Relaxed structures: amorphous Ta0.6La0.4O2.1 on 4H-SiC

The learned potential PET-MAD made the insulator by melting and quenching. DFT then relaxed each cell, the stacks only partly.

A periodic stack with two interfaces, and hydrogen caps where the channel is cut (C120H24La12O75Si120Ta18), relaxed in r2SCAN:
369
Lattice="9.2284 5.328 0 -9.2284 5.328 0 0 0 45.4891" pbc="T T T"
Si 1.538 2.641 0.028
Si -9.214 5.329 0.006
Si -6.146 5.268 0.008
Si 0.021 5.328 0.012
Si 4.616 7.946 0.027
Si -4.604 7.968 0.01
Si -1.545 7.956 0.003
Si 1.52 7.981 0.043
C -4.6 4.419 0.622
C -1.535 4.426 0.563
C 1.56 4.43 0.589
C 4.62 4.41 0.638
C -6.147 7.069 0.591
C -3.073 7.091 0.646
C 3.057 7.079 0.615
C 6.172 7.075 0.616
C -1.531 9.75 0.564
C 1.534 9.753 0.646
C 0.001 1.762 0.653
C -0.007 7.093 0.653
Si -0.003 1.772 2.523
Si -4.61 4.438 2.511
Si -1.54 4.436 2.493
Si 1.546 4.44 2.499
Si 4.615 4.435 2.511
Si -6.15 7.096 2.504
Si -3.075 7.102 2.521
Si -0.002 7.103 2.528
Si 3.07 7.096 2.508
Si 6.16 7.096 2.504
Si -1.538 9.765 2.493
Si 1.537 9.766 2.525
C -1.538 0.888 3.142
C 1.538 0.888 3.142
C -6.152 3.552 3.142
C -3.076 3.552 3.142
C 0 3.552 3.142
C 3.076 3.552 3.142
C 6.152 3.552 3.142
C -4.614 6.216 3.142
C -1.538 6.216 3.142
C 1.538 6.216 3.142
C 4.614 6.216 3.142
C 0 8.88 3.142
Si -1.538 0.888 5.036
Si 1.538 0.888 5.036
Si -6.152 3.552 5.036
Si -3.076 3.552 5.036
Si 0 3.552 5.036
Si 3.076 3.552 5.036
Si 6.152 3.552 5.036
Si -4.614 6.216 5.036
Si -1.538 6.216 5.036
Si 1.538 6.216 5.036
Si 4.614 6.216 5.036
Si 0 8.88 5.036
C -3.076 1.776 5.666
C 0 1.776 5.666
C 3.076 1.776 5.666
C -7.69 4.44 5.666
C -4.614 4.44 5.666
C -1.538 4.44 5.666
C 1.538 4.44 5.666
C 4.614 4.44 5.666
C 7.69 4.44 5.666
C -3.076 7.104 5.666
C 0 7.104 5.666
C 3.076 7.104 5.666
Si -3.076 1.776 7.554
Si 0 1.776 7.554
Si 3.076 1.776 7.554
Si -7.69 4.44 7.554
Si -4.614 4.44 7.554
Si -1.538 4.44 7.554
Si 1.538 4.44 7.554
Si 4.614 4.44 7.554
Si 7.69 4.44 7.554
Si -3.076 7.104 7.554
Si 0 7.104 7.554
Si 3.076 7.104 7.554
C 0 0 8.178
C -4.614 2.664 8.178
C -1.538 2.664 8.178
C 1.538 2.664 8.178
C 4.614 2.664 8.178
C -6.152 5.328 8.178
C -3.076 5.328 8.178
C 0 5.328 8.178
C 3.076 5.328 8.178
C 6.152 5.328 8.178
C -1.538 7.992 8.178
C 1.538 7.992 8.178
Si 0 0 10.071
Si -4.614 2.664 10.071
Si -1.538 2.664 10.071
Si 1.538 2.664 10.071
Si 4.614 2.664 10.071
Si -6.152 5.328 10.071
Si -3.076 5.328 10.071
Si 0 5.328 10.071
Si 3.076 5.328 10.071
Si 6.152 5.328 10.071
Si -1.538 7.992 10.071
Si 1.538 7.992 10.071
C -3.076 1.776 10.702
C 0 1.776 10.702
C 3.076 1.776 10.702
C -7.69 4.44 10.702
C -4.614 4.44 10.702
C -1.538 4.44 10.702
C 1.538 4.44 10.702
C 4.614 4.44 10.702
C 7.69 4.44 10.702
C -3.076 7.104 10.702
C 0 7.104 10.702
C 3.076 7.104 10.702
H -3.076 1.776 11.772
H 0 1.776 11.772
H 3.076 1.776 11.772
H -7.69 4.44 11.772
H -4.614 4.44 11.772
H -1.538 4.44 11.772
H 1.538 4.44 11.772
H 4.614 4.44 11.772
H 7.69 4.44 11.772
H -3.076 7.104 11.772
H 0 7.104 11.772
H 3.076 7.104 11.772
H -3.076 1.776 15.632
H 0 1.776 15.632
H 3.076 1.776 15.632
H -7.69 4.44 15.632
H -4.614 4.44 15.632
H -1.538 4.44 15.632
H 1.538 4.44 15.632
H 4.614 4.44 15.632
H 7.69 4.44 15.632
H -3.076 7.104 15.632
H 0 7.104 15.632
H 3.076 7.104 15.632
C -3.076 1.776 16.702
C 0 1.776 16.702
C 3.076 1.776 16.702
C -7.69 4.44 16.702
C -4.614 4.44 16.702
C -1.538 4.44 16.702
C 1.538 4.44 16.702
C 4.614 4.44 16.702
C 7.69 4.44 16.702
C -3.076 7.104 16.702
C 0 7.104 16.702
C 3.076 7.104 16.702
Si 0 0 17.333
Si -4.614 2.664 17.333
Si -1.538 2.664 17.333
Si 1.538 2.664 17.333
Si 4.614 2.664 17.333
Si -6.152 5.328 17.333
Si -3.076 5.328 17.333
Si 0 5.328 17.333
Si 3.076 5.328 17.333
Si 6.152 5.328 17.333
Si -1.538 7.992 17.333
Si 1.538 7.992 17.333
C 0 0 19.227
C -4.614 2.664 19.227
C -1.538 2.664 19.227
C 1.538 2.664 19.227
C 4.614 2.664 19.227
C -6.152 5.328 19.227
C -3.076 5.328 19.227
C 0 5.328 19.227
C 3.076 5.328 19.227
C 6.152 5.328 19.227
C -1.538 7.992 19.227
C 1.538 7.992 19.227
Si -3.076 1.776 19.85
Si 0 1.776 19.85
Si 3.076 1.776 19.85
Si -7.69 4.44 19.85
Si -4.614 4.44 19.85
Si -1.538 4.44 19.85
Si 1.538 4.44 19.85
Si 4.614 4.44 19.85
Si 7.69 4.44 19.85
Si -3.076 7.104 19.85
Si 0 7.104 19.85
Si 3.076 7.104 19.85
C -3.076 1.776 21.738
C 0 1.776 21.738
C 3.076 1.776 21.738
C -7.69 4.44 21.738
C -4.614 4.44 21.738
C -1.538 4.44 21.738
C 1.538 4.44 21.738
C 4.614 4.44 21.738
C 7.69 4.44 21.738
C -3.076 7.104 21.738
C 0 7.104 21.738
C 3.076 7.104 21.738
Si -1.538 0.888 22.369
Si 1.538 0.888 22.369
Si -6.152 3.552 22.369
Si -3.076 3.552 22.369
Si 0 3.552 22.369
Si 3.076 3.552 22.369
Si 6.152 3.552 22.369
Si -4.614 6.216 22.369
Si -1.538 6.216 22.369
Si 1.538 6.216 22.369
Si 4.614 6.216 22.369
Si 0 8.88 22.369
C -1.538 0.888 24.262
C 1.538 0.888 24.262
C -6.152 3.552 24.262
C -3.076 3.552 24.262
C 0 3.552 24.262
C 3.076 3.552 24.262
C 6.152 3.552 24.262
C -4.614 6.216 24.262
C -1.538 6.216 24.262
C 1.538 6.216 24.262
C 4.614 6.216 24.262
C 0 8.88 24.262
Si -3.074 1.779 24.867
Si 0.002 1.778 24.892
Si 3.073 1.78 24.896
Si -7.691 4.447 24.901
Si -4.613 4.442 24.878
Si -1.533 4.445 24.878
Si 1.537 4.438 24.923
Si 4.6 4.437 24.905
Si -3.076 7.109 24.887
Si 0.004 7.11 24.9
Si 3.081 7.102 24.922
Si -1.543 9.76 24.883
C -3.063 1.795 26.727
C -0.004 1.786 26.778
C 3.07 1.791 26.789
C 4.573 4.442 26.805
C 7.658 4.428 26.759
C -7.696 4.479 26.798
C -4.602 4.459 26.766
C -1.525 4.465 26.76
C -3.078 7.121 26.78
C 0.014 7.132 26.791
C 3.093 7.122 26.849
C 1.524 4.442 26.851
Si -1.532 2.68 27.346
Si -3.055 5.345 27.345
Si 6.123 5.35 27.341
Si -4.559 2.689 27.381
Si 4.604 2.669 27.41
Si -6.137 5.347 27.383
Si 9.166 5.335 27.389
Si -0.003 5.365 27.415
Si -1.534 7.996 27.415
Si 1.543 8.045 27.449
Si 1.521 2.645 27.467
Si 3.05 5.338 27.517
O 6.001 5.423 28.936
O -4.368 2.803 29.035
O -1.604 2.777 28.981
O 8.976 5.316 28.989
O -5.978 5.41 29.049
O -3.007 5.369 29.027
O 1.528 2.538 29.115
O -0.11 5.509 29.073
O -4.621 7.855 29.084
O -1.551 7.873 29.081
O 1.588 8.163 29.066
O 2.936 5.352 29.171
Ta -2.813 3.303 30.347
Ta -4.571 6.22 30.26
Ta -1.276 6.333 30.381
La 3.116 7.49 30.512
La -8.095 5.702 30.617
La 6.504 4.405 30.703
La 2.312 3.74 30.904
O -4.354 4.452 31.145
O -2.996 7.027 31.116
O -1.593 4.604 31.162
O -2.89 1.803 31.301
O -5.859 6.777 31.456
O -0.165 7.156 31.66
O 4.336 4.8 31.778
O -0.675 9.934 31.771
O 1.943 9.044 31.905
O 0.862 2.203 32.348
O 4.11 7.564 32.915
Ta 0.187 8.716 32.905
O 2.135 5.344 32.999
Ta 4.067 5.823 33.388
La -5.582 4.754 33.525
O -8.219 5.049 33.867
O -1.276 8.602 34.138
Ta 1.137 1.845 34.179
O 5.61 5.156 34.295
O -6.281 7.003 34.268
O 1.163 7.628 34.419
O -1.525 2.981 34.486
O -0.674 5.665 34.528
O -3.475 5.924 34.47
Ta 1.208 5.669 34.727
O 1.157 3.646 34.896
Ta -2.189 4.616 35.088
O 3.236 6.048 35.183
La -3.389 8.218 35.173
O -3.885 3.432 35.435
O -6.267 4.625 35.808
O 0.179 1.213 35.866
La 6.789 6.671 35.867
La 0.685 9.436 36.096
O 7.3 4.369 36.569
O 1.364 5.5 36.659
Ta -5.152 3.561 36.913
O 4.232 4.181 36.913
O -1.785 4.598 36.891
Ta 3.307 5.696 37.228
O 4.772 6.983 37.319
La 0.301 3.273 37.411
O 2.408 8.04 37.478
O -2.791 7.455 38.019
O -4.509 4.611 38.211
O -1.581 1.815 38.306
Ta -2.036 9.093 38.321
O -0.21 8.885 38.571
O 2.666 5.717 39.04
O 1.834 3 39.055
O -0.036 4.911 39.236
O 6.256 5.013 39.331
La -2.397 5.4 39.268
La 1.674 7.891 39.731
Ta -2.466 1.498 39.977
O -2.945 3.306 40.23
Ta 1.603 4.369 40.254
O -1.197 1.266 41.248
O 3.201 4.31 41.342
O -4 6.045 41.293
O 1.201 6.224 41.344
O 5.161 6.446 41.337
O -6.363 3.782 41.365
O 0.412 3.506 41.552
O -1.528 6.626 41.552
O 1.355 0.814 41.707
O 5.793 3.529 41.723
O 0.285 8.719 41.673
La -4.153 3.773 42.243
Ta 4.671 4.965 42.41
Ta -3.222 7.155 42.542
Ta 0.111 2.036 42.621
Ta -7.623 4.524 42.583
Ta 0.034 6.961 42.606
O 0.154 0.104 43.836
O -1.372 2.561 43.805
O 6.015 5.234 43.83
O 3.315 5.279 43.81
O -3.165 5.476 43.816
O -1.561 7.778 43.825
O 1.427 2.582 43.889
O -6.221 5.049 43.85
O 0.077 5.525 43.866
O -4.507 7.908 43.856
O 4.607 7.85 43.925
O 1.32 8.084 43.863
Si 3.122 5.305 45.435
Si -1.523 2.628 45.463
Si -3.084 5.335 45.471
Si 6.136 5.3 45.452

A periodic stack with two interfaces, and hydrogen caps where the channel is cut (C120H24La12O75Si120Ta18), relaxed in r2SCAN:
369
Lattice="9.2284 5.328 0 -9.2284 5.328 0 0 0 45.7521" pbc="T T T"
Si 1.526 2.647 0.028
Si -6.159 5.312 0.017
Si 1.552 8 0.026
Si 0.031 10.627 0.023
Si 4.605 7.995 0.051
C -3.081 1.783 0.62
C -0.027 1.767 0.577
C -4.603 4.444 0.626
C 1.557 4.42 0.646
C 4.631 4.433 0.596
C -1.525 4.45 0.56
C -6.146 7.105 0.604
C -3.051 7.118 0.59
C 0.014 7.086 0.59
C 3.074 7.082 0.604
C -1.525 9.76 0.603
C 1.548 9.757 0.672
Si -3.074 1.778 2.508
Si -0.009 1.774 2.498
Si 3.079 1.779 2.502
Si -4.609 4.442 2.511
Si -1.536 4.441 2.481
Si 1.542 4.436 2.521
Si 4.617 4.436 2.496
Si -3.069 7.109 2.493
Si -0.002 7.099 2.5
Si 3.074 7.097 2.512
Si -1.537 9.762 2.502
Si 1.539 9.765 2.533
C -1.538 0.888 3.142
C 1.538 0.888 3.142
C -6.152 3.552 3.142
C -3.076 3.552 3.142
C 0 3.552 3.142
C 3.076 3.552 3.142
C 6.152 3.552 3.142
C -4.614 6.216 3.142
C -1.538 6.216 3.142
C 1.538 6.216 3.142
C 4.614 6.216 3.142
C 0 8.88 3.142
Si -1.538 0.888 5.036
Si 1.538 0.888 5.036
Si -6.152 3.552 5.036
Si -3.076 3.552 5.036
Si 0 3.552 5.036
Si 3.076 3.552 5.036
Si 6.152 3.552 5.036
Si -4.614 6.216 5.036
Si -1.538 6.216 5.036
Si 1.538 6.216 5.036
Si 4.614 6.216 5.036
Si 0 8.88 5.036
C -3.076 1.776 5.666
C 0 1.776 5.666
C 3.076 1.776 5.666
C -7.69 4.44 5.666
C -4.614 4.44 5.666
C -1.538 4.44 5.666
C 1.538 4.44 5.666
C 4.614 4.44 5.666
C 7.69 4.44 5.666
C -3.076 7.104 5.666
C 0 7.104 5.666
C 3.076 7.104 5.666
Si -3.076 1.776 7.554
Si 0 1.776 7.554
Si 3.076 1.776 7.554
Si -7.69 4.44 7.554
Si -4.614 4.44 7.554
Si -1.538 4.44 7.554
Si 1.538 4.44 7.554
Si 4.614 4.44 7.554
Si 7.69 4.44 7.554
Si -3.076 7.104 7.554
Si 0 7.104 7.554
Si 3.076 7.104 7.554
C 0 0 8.178
C -4.614 2.664 8.178
C -1.538 2.664 8.178
C 1.538 2.664 8.178
C 4.614 2.664 8.178
C -6.152 5.328 8.178
C -3.076 5.328 8.178
C 0 5.328 8.178
C 3.076 5.328 8.178
C 6.152 5.328 8.178
C -1.538 7.992 8.178
C 1.538 7.992 8.178
Si 0 0 10.071
Si -4.614 2.664 10.071
Si -1.538 2.664 10.071
Si 1.538 2.664 10.071
Si 4.614 2.664 10.071
Si -6.152 5.328 10.071
Si -3.076 5.328 10.071
Si 0 5.328 10.071
Si 3.076 5.328 10.071
Si 6.152 5.328 10.071
Si -1.538 7.992 10.071
Si 1.538 7.992 10.071
C -3.076 1.776 10.702
C 0 1.776 10.702
C 3.076 1.776 10.702
C -7.69 4.44 10.702
C -4.614 4.44 10.702
C -1.538 4.44 10.702
C 1.538 4.44 10.702
C 4.614 4.44 10.702
C 7.69 4.44 10.702
C -3.076 7.104 10.702
C 0 7.104 10.702
C 3.076 7.104 10.702
H -3.076 1.776 11.772
H 0 1.776 11.772
H 3.076 1.776 11.772
H -7.69 4.44 11.772
H -4.614 4.44 11.772
H -1.538 4.44 11.772
H 1.538 4.44 11.772
H 4.614 4.44 11.772
H 7.69 4.44 11.772
H -3.076 7.104 11.772
H 0 7.104 11.772
H 3.076 7.104 11.772
H -3.076 1.776 15.632
H 0 1.776 15.632
H 3.076 1.776 15.632
H -7.69 4.44 15.632
H -4.614 4.44 15.632
H -1.538 4.44 15.632
H 1.538 4.44 15.632
H 4.614 4.44 15.632
H 7.69 4.44 15.632
H -3.076 7.104 15.632
H 0 7.104 15.632
H 3.076 7.104 15.632
C -3.076 1.776 16.702
C 0 1.776 16.702
C 3.076 1.776 16.702
C -7.69 4.44 16.702
C -4.614 4.44 16.702
C -1.538 4.44 16.702
C 1.538 4.44 16.702
C 4.614 4.44 16.702
C 7.69 4.44 16.702
C -3.076 7.104 16.702
C 0 7.104 16.702
C 3.076 7.104 16.702
Si 0 0 17.333
Si -4.614 2.664 17.333
Si -1.538 2.664 17.333
Si 1.538 2.664 17.333
Si 4.614 2.664 17.333
Si -6.152 5.328 17.333
Si -3.076 5.328 17.333
Si 0 5.328 17.333
Si 3.076 5.328 17.333
Si 6.152 5.328 17.333
Si -1.538 7.992 17.333
Si 1.538 7.992 17.333
C 0 0 19.227
C -4.614 2.664 19.227
C -1.538 2.664 19.227
C 1.538 2.664 19.227
C 4.614 2.664 19.227
C -6.152 5.328 19.227
C -3.076 5.328 19.227
C 0 5.328 19.227
C 3.076 5.328 19.227
C 6.152 5.328 19.227
C -1.538 7.992 19.227
C 1.538 7.992 19.227
Si -3.076 1.776 19.85
Si 0 1.776 19.85
Si 3.076 1.776 19.85
Si -7.69 4.44 19.85
Si -4.614 4.44 19.85
Si -1.538 4.44 19.85
Si 1.538 4.44 19.85
Si 4.614 4.44 19.85
Si 7.69 4.44 19.85
Si -3.076 7.104 19.85
Si 0 7.104 19.85
Si 3.076 7.104 19.85
C -3.076 1.776 21.738
C 0 1.776 21.738
C 3.076 1.776 21.738
C -7.69 4.44 21.738
C -4.614 4.44 21.738
C -1.538 4.44 21.738
C 1.538 4.44 21.738
C 4.614 4.44 21.738
C 7.69 4.44 21.738
C -3.076 7.104 21.738
C 0 7.104 21.738
C 3.076 7.104 21.738
Si -1.538 0.888 22.369
Si 1.538 0.888 22.369
Si -6.152 3.552 22.369
Si -3.076 3.552 22.369
Si 0 3.552 22.369
Si 3.076 3.552 22.369
Si 6.152 3.552 22.369
Si -4.614 6.216 22.369
Si -1.538 6.216 22.369
Si 1.538 6.216 22.369
Si 4.614 6.216 22.369
Si 0 8.88 22.369
C -1.538 0.888 24.262
C 1.538 0.888 24.262
C -6.152 3.552 24.262
C -3.076 3.552 24.262
C 0 3.552 24.262
C 3.076 3.552 24.262
C 6.152 3.552 24.262
C -4.614 6.216 24.262
C -1.538 6.216 24.262
C 1.538 6.216 24.262
C 4.614 6.216 24.262
C 0 8.88 24.262
Si -3.073 1.783 24.904
Si -0.008 1.77 24.907
Si 3.073 1.774 24.886
Si -7.689 4.439 24.881
Si -4.618 4.445 24.873
Si -1.538 4.438 24.881
Si 1.541 4.444 24.907
Si 4.613 4.44 24.911
Si 7.69 4.442 24.93
Si -3.075 7.105 24.874
Si -0.003 7.106 24.918
Si 3.074 7.098 24.908
C -4.63 4.465 26.747
C -3.081 7.103 26.742
C -3.076 1.812 26.795
C -0.022 1.763 26.818
C 3.056 1.776 26.773
C -7.685 4.437 26.762
C -1.542 4.449 26.755
C 4.613 4.435 26.819
C 1.536 4.452 26.803
C 3.07 7.1 26.811
C 7.686 4.451 26.891
C -0.014 7.118 26.862
Si -3.089 5.327 27.331
Si -4.623 2.707 27.396
Si -1.541 2.703 27.449
Si 1.511 2.665 27.404
Si -9.181 5.319 27.443
Si -6.157 5.333 27.377
Si -0.012 5.318 27.41
Si -4.62 7.96 27.372
Si 1.551 8.002 27.421
Si 3.079 5.328 27.489
Si 6.114 5.387 27.455
Si -1.592 7.974 27.473
O 1.479 2.643 29.016
O -4.654 2.852 28.994
O -3.098 5.382 28.977
O -4.611 7.742 29.014
O -1.462 2.889 29.09
O -8.966 5.177 29.14
O -6.267 5.248 29.057
O -0.11 5.232 29.055
O 3.143 5.291 29.131
O 6.058 5.548 29.087
O -1.823 7.924 29.126
O 1.601 8.182 29.088
Ta -7.418 4.351 30.253
Ta -3.297 6.81 30.294
Ta -1.015 4.27 30.439
La 2.829 3.408 30.514
La 7.579 4.611 30.477
La 4.56 6.932 30.745
O -1.86 5.808 31.175
O -3.471 8.572 31.238
O -4.64 6.213 31.415
O -2.103 2.976 31.63
O 0.483 4.168 31.596
O 2.656 8.471 31.599
O 0.286 9.16 31.634
O -7.163 5.811 31.775
O 3.736 5.094 32.039
O 6.389 5.708 32.25
Ta 5.152 4.209 32.91
Ta 1.267 8.228 33.039
O 3.861 2.716 33.092
Ta -5.866 6.247 33.082
O 0.925 6.445 33.051
Ta -2.237 2.16 33.343
O 4.977 7.575 33.261
O -2.441 8.451 33.562
O -0.472 2.991 33.672
Ta 0.532 4.549 33.75
O -4.661 5.065 33.865
O 7.782 6.061 34.443
O 2.636 8.499 34.357
O 0.106 9.003 34.516
O 1.978 3.888 34.65
O 5.356 4.843 34.705
O -6.917 6.505 34.738
Ta -4.598 3.374 34.805
O -2.702 3.36 34.808
Ta -1.751 9.588 34.858
O -0.325 5.316 35.208
Ta 2.089 2.491 36.25
O 4.684 7.364 36.325
O -5.242 4.378 36.451
La 1.561 9.483 36.535
O 7.072 4.119 36.645
O 3.683 2.979 37.033
La 4.903 5.116 37.016
O 0.891 3.739 37.106
Ta -0.151 5.654 37.181
O 0.956 7.127 37.159
O 1.634 1.081 37.425
O -1.784 6.394 37.499
Ta -4.596 3.265 38.007
O -3.477 4.495 38.696
O 3.035 5.604 38.727
O 2.986 8.882 38.787
O 0.583 9.489 38.762
O 5.215 6.917 38.864
La -3.651 6.826 39.003
O 0.2 5.33 39.089
La 1.654 3.532 39.637
La 1.303 7.318 39.738
Ta -7.611 5.351 39.806
O -5.917 6.228 39.803
O 4.998 4.107 39.92
O 0.528 1.455 40.215
Ta 4.233 5.785 40.202
O -3.128 6.903 41.217
O 3.645 7.57 41.234
O 2.632 5.246 41.254
O -7.652 4.429 41.474
O 5.824 6.207 41.551
O 0.294 3.875 41.745
O 0.076 7.294 41.735
O -3.367 3.929 41.771
O 2.799 2.817 41.938
O -1.075 9.867 41.919
Ta -4.142 2.426 42.398
La -1.502 5.445 42.444
La -0.518 1.472 42.524
La 5.993 3.824 42.458
La -5.157 6.112 42.488
Ta 1.861 4.154 42.876
Ta 0.221 8.8 42.857
O -1.696 2.702 44.015
O -1.338 8.054 44
O 1.413 2.696 44.116
O 3.019 5.139 44.087
O 0.259 5.21 44.067
O -3.123 5.445 44.074
O 6.201 5.393 44.104
O -4.54 7.941 44.056
O 1.462 8.095 44.135
O 0.118 10.511 44.12
O -6.215 5.277 44.162
O 4.52 7.984 44.152
Si -1.583 2.679 45.673
Si -3.081 5.349 45.702
Si 0.058 5.301 45.712
Si 3.089 5.293 45.746
Si 6.165 5.341 45.721
Si -4.596 7.982 45.696
Si -1.502 7.994 45.706
